Relaxed crystal structures

ThTi6N2 (I4/mmm), relaxed in r2SCAN:
{"group": "I4/mmm", "cell": {"a": 3.056, "c": 29.617}, "sites": [["Th", "2a", 0, 0, 0], ["Ti", "4e", 0, 0, 0.1449], ["Ti", "4e", 0, 0, 0.2827], ["Ti", "4e", 0, 0, 0.4156], ["N", "4e", 0, 0, 0.2134]]}

ThTi6N2 (P21212), relaxed in r2SCAN:
{"group": "P2_12_12", "cell": {"a": 5.015, "b": 4.86, "c": 46.114}, "sites": [["Ti", "4c", 0.3084, 0.7856, 0.0164], ["Ti", "4c", 0.1916, 0.2859, 0.0491], ["Ti", "4c", 0.3085, 0.7857, 0.0818], ["Ti", "4c", 0.1911, 0.2852, 0.1146], ["Ti", "4c", 0.3097, 0.7845, 0.1474], ["Ti", "4c", 0.19, 0.2834, 0.1802], ["Ti", "4c", 0.3136, 0.7802, 0.2131], ["Ti", "4c", 0.1872, 0.2737, 0.2448], ["Ti", "4c", 0.3274, 0.7542, 0.278], ["Ti", "4c", 0.172, 0.264, 0.3105], ["Ti", "4c", 0.3313, 0.7533, 0.3411], ["Ti", "4c", 0.1764, 0.2552, 0.371], ["Th", "4c", 0.2555, 0.7505, 0.4167], ["Th", "4c", 0.2498, 0.2501, 0.4726], ["N", "2b", 0, 0.5, 0.0164], ["N", "2b", 0, 0.5, 0.9509], ["N", "2b", 0, 0.5, 0.0819], ["N", "2b", 0, 0.5, 0.8853], ["N", "2b", 0, 0.5, 0.1473], ["N", "2b", 0, 0.5, 0.8201], ["N", "2b", 0, 0.5, 0.2125], ["N", "2b", 0, 0.5, 0.7541]]}

ThTi6N2 (P21212), no spin, relaxed in r2SCAN:
{"group": "P2_12_12", "cell": {"a": 5.005, "b": 4.855, "c": 46.336}, "sites": [["Ti", "4c", 0.3326, 0.7534, 0.0156], ["Ti", "4c", 0.1697, 0.2635, 0.0466], ["Ti", "4c", 0.3285, 0.7539, 0.079], ["Ti", "4c", 0.1867, 0.2741, 0.112], ["Ti", "4c", 0.3142, 0.7799, 0.1435], ["Ti", "4c", 0.1892, 0.2829, 0.1762], ["Ti", "4c", 0.3102, 0.7838, 0.209], ["Ti", "4c", 0.1913, 0.2856, 0.2417], ["Ti", "4c", 0.3082, 0.785, 0.2744], ["Ti", "4c", 0.1913, 0.2844, 0.3073], ["Ti", "4c", 0.3075, 0.7817, 0.3385], ["Ti", "4c", 0.1984, 0.2732, 0.3709], ["Th", "4c", 0.2549, 0.7529, 0.4173], ["Th", "4c", 0.2495, 0.2505, 0.4728], ["N", "2b", 0, 0.5, 0.8891], ["N", "2b", 0, 0.5, 0.1442], ["N", "2b", 0, 0.5, 0.8234], ["N", "2b", 0, 0.5, 0.2091], ["N", "2b", 0, 0.5, 0.7585], ["N", "2b", 0, 0.5, 0.2741], ["N", "2b", 0, 0.5, 0.6936], ["N", "2b", 0, 0.5, 0.3403]]}

ThTi6N2 (P1), relaxed in r2SCAN:
{"group": "P1", "cell": {"a": 6.022, "b": 5.872, "c": 27.649, "alpha": 89.13, "beta": 89.05, "gamma": 120.82}, "sites": [["Ti", "1a", 0.1667, 0.3333, 0], ["Ti", "1a", 0.686, 0.369, 0.0007], ["Ti", "1a", 0.204, 0.8739, -0.0087], ["Ti", "1a", 0.6771, 0.876, -0.0069], ["Ti", "1a", 0.3397, 0.1863, 0.0828], ["Ti", "1a", 0.8387, 0.1869, 0.0832], ["Ti", "1a", 0.3437, 0.695, 0.0744], ["Ti", "1a", 0.8494, 0.7038, 0.0738], ["Ti", "1a", 0.1412, 0.3038, 0.1733], ["Ti", "1a", 0.6407, 0.3033, 0.1733], ["Ti", "1a", 0.1425, 0.8059, 0.1616], ["Ti", "1a", 0.6437, 0.806, 0.1617], ["Ti", "1a", 0.3164, 0.1677, 0.2613], ["Ti", "1a", 0.8163, 0.1677, 0.2614], ["Ti", "1a", 0.3179, 0.669, 0.2495], ["Ti", "1a", 0.8177, 0.6687, 0.2495], ["Ti", "1a", 0.1134, 0.2756, 0.3494], ["Ti", "1a", 0.6136, 0.2759, 0.3494], ["Ti", "1a", 0.1154, 0.7776, 0.3376], ["Ti", "1a", 0.6153, 0.7774, 0.3376], ["Ti", "1a", 0.2891, 0.1405, 0.4376], ["Ti", "1a", 0.7892, 0.1406, 0.4376], ["Ti", "1a", 0.2912, 0.6429, 0.4257], ["Ti", "1a", 0.7913, 0.6428, 0.4257], ["Ti", "1a", 0.0878, 0.2503, 0.5255], ["Ti", "1a", 0.5868, 0.2506, 0.5254], ["Ti", "1a", 0.0889, 0.7514, 0.5136], ["Ti", "1a", 0.5892, 0.7522, 0.5137], ["Ti", "1a", 0.2655, 0.122, 0.6134], ["Ti", "1a", 0.7636, 0.1145, 0.6126], ["Ti", "1a", 0.259, 0.6078, 0.6041], ["Ti", "1a", 0.7617, 0.6087, 0.6037], ["Ti", "1a", 0.0709, 0.2699, 0.6956], ["Ti", "1a", 0.5986, 0.274, 0.6938], ["Ti", "1a", 0.0813, 0.7645, 0.6872], ["Ti", "1a", 0.5656, 0.7297, 0.686], ["Th", "1a", 0.3119, 0.2196, 0.7947], ["Th", "1a", 0.6323, 0.8871, 0.7859], ["Th", "1a", 0.9709, 0.5412, 0.7889], ["Th", "1a", 0.619, 0.2086, 0.9005], ["Th", "1a", 0.9409, 0.8766, 0.8914], ["Th", "1a", 0.2841, 0.5554, 0.8991], ["N", "1a", -0.0045, 0.005, 0.1237], ["N", "1a", 0.4941, 0.0023, 0.1237], ["N", "1a", -0.0206, 0.4864, 0.2114], ["N", "1a", 0.4796, 0.4864, 0.2114], ["N", "1a", -0.0344, -0.0279, 0.2994], ["N", "1a", 0.4656, -0.0279, 0.2994], ["N", "1a", -0.0478, 0.4589, 0.3876], ["N", "1a", 0.4521, 0.4588, 0.3876], ["N", "1a", -0.0607, -0.0536, 0.4756], ["N", "1a", 0.439, -0.0538, 0.4756], ["N", "1a", -0.0728, 0.4359, 0.5633], ["N", "1a", 0.4284, 0.4382, 0.5634]]}

ThTi6N2 (C2/m), relaxed in r2SCAN:
{"group": "C2/m", "cell": {"a": 10.959, "b": 3.043, "c": 8.729, "beta": 95.8}, "sites": [["Th", "2c", 0, 0, 0.5], ["Ti", "4i", 0.9304, 0, 0.8629], ["Ti", "4i", 0.3274, 0, 0.1115], ["Ti", "4i", 0.7253, 0, 0.3607], ["N", "4i", 0.3018, 0, 0.8757]]}

ThTi6N2 (P-421m), relaxed in r2SCAN:
{"group": "P-42_1m", "cell": {"a": 4.93, "c": 46.901}, "sites": [["Th", "4e", 0.246, 0.746, 0.0815], ["Th", "4e", 0.2496, 0.7496, 0.9731], ["Ti", "4e", 0.2034, 0.7034, 0.6787], ["Ti", "4e", 0.2036, 0.7036, 0.2236], ["Ti", "4e", 0.2036, 0.7036, 0.4189], ["Ti", "4e", 0.204, 0.704, 0.4836], ["Ti", "4e", 0.2053, 0.7053, 0.3556], ["Ti", "4e", 0.2055, 0.7055, 0.5474], ["Ti", "4e", 0.205, 0.705, 0.8108], ["Ti", "4e", 0.206, 0.706, 0.1604], ["Ti", "4e", 0.2055, 0.7055, 0.287], ["Ti", "4e", 0.2063, 0.7063, 0.6153], ["Ti", "4e", 0.2057, 0.7057, 0.742], ["Ti", "4e", 0.2132, 0.7132, 0.8724], ["N", "2c", 0, 0.5, 0.192], ["N", "2c", 0, 0.5, 0.2554], ["N", "2c", 0, 0.5, 0.3873], ["N", "2c", 0, 0.5, 0.4512], ["N", "2c", 0, 0.5, 0.5158], ["N", "2c", 0, 0.5, 0.6469], ["N", "2c", 0, 0.5, 0.7105], ["N", "2c", 0, 0.5, 0.843]]}

ThTi6N2 (P-421m), relaxed in r2SCAN:
{"group": "P-42_1m", "cell": {"a": 4.934, "c": 23.359}, "sites": [["Ti", "4e", 0.2958, 0.7958, 0.0328], ["Ti", "4e", 0.2056, 0.2944, 0.0951], ["Ti", "4e", 0.2961, 0.7961, 0.1628], ["Ti", "4e", 0.206, 0.294, 0.2315], ["Ti", "4e", 0.2935, 0.7935, 0.2892], ["Ti", "4e", 0.2131, 0.2869, 0.3553], ["Th", "4e", 0.2535, 0.7535, 0.4467], ["N", "2c", 0, 0.5, 0.0317], ["N", "2c", 0, 0.5, 0.9021], ["N", "2c", 0, 0.5, 0.7741], ["N", "2c", 0, 0.5, 0.296]]}
